Relaxed point defects in HfV2N3 (Immm)

Each is one defect in a periodic cell, named by the atoms that it adds and removes. Nearby atoms may have rearranged, and its site needn't be the most stable one. Unless it was free, the lattice is the bulk crystal's, which may come from another functional.

One interstitial H atom (HHf8N24V16), relaxed in r2SCAN with the lattice free:
49
Lattice="12.2041 -0.0001 -0.0001 -18.3062 0.0076 -4.4038 -18.3061 9.1527 0.0157" pbc="T T T"
Hf -30.54 9.156 -4.333
V -10.636 1.548 -2.22
V -7.695 1.591 -2.22
V -1.555 1.554 -2.22
V -4.472 1.747 -2.22
N -12.207 2.995 -2.217
N -9.159 3.021 -2.217
N -6.093 3.025 -2.217
N -15.225 3.069 -2.217
Hf -10.685 4.526 -2.215
Hf -16.787 4.625 -2.214
Hf -13.719 4.578 -2.215
Hf -7.617 4.573 -2.215
N -21.327 6.083 -2.212
N -15.261 6.131 -2.212
N -12.195 6.126 -2.212
N -18.309 6.157 -2.212
V -22.778 7.404 -2.21
V -19.861 7.597 -2.209
V -16.738 7.603 -2.209
V -13.797 7.56 -2.21
N -27.452 9.152 -2.207
N -24.512 9.152 -2.207
H -23.484 9.152 -2.207
N -21.424 9.152 -2.207
N -18.315 9.152 -2.207
Hf -18.336 9.149 -0.08
N -1.535 1.545 -0.023
N 1.505 1.549 -0.007
N 4.567 1.545 -0.013
N 7.607 1.549 -0.028
V -6.118 3.023 -0.025
V -3.039 3.033 -0.024
V -0.016 3.023 -0.006
V 3.063 3.033 -0.007
N -7.627 4.572 -0.013
N -4.58 4.572 -0.013
N -1.524 4.572 -0.013
N 1.522 4.572 -0.013
V -12.22 6.121 -0.019
V -9.141 6.111 -0.019
V -6.118 6.121 -0.001
V -3.039 6.111 -0.002
N -13.74 7.599 -0.003
N -10.699 7.594 -0.018
N -7.637 7.599 -0.012
N -4.597 7.594 0.003
Hf -15.28 9.148 0.007
Hf -9.178 9.148 -0.016
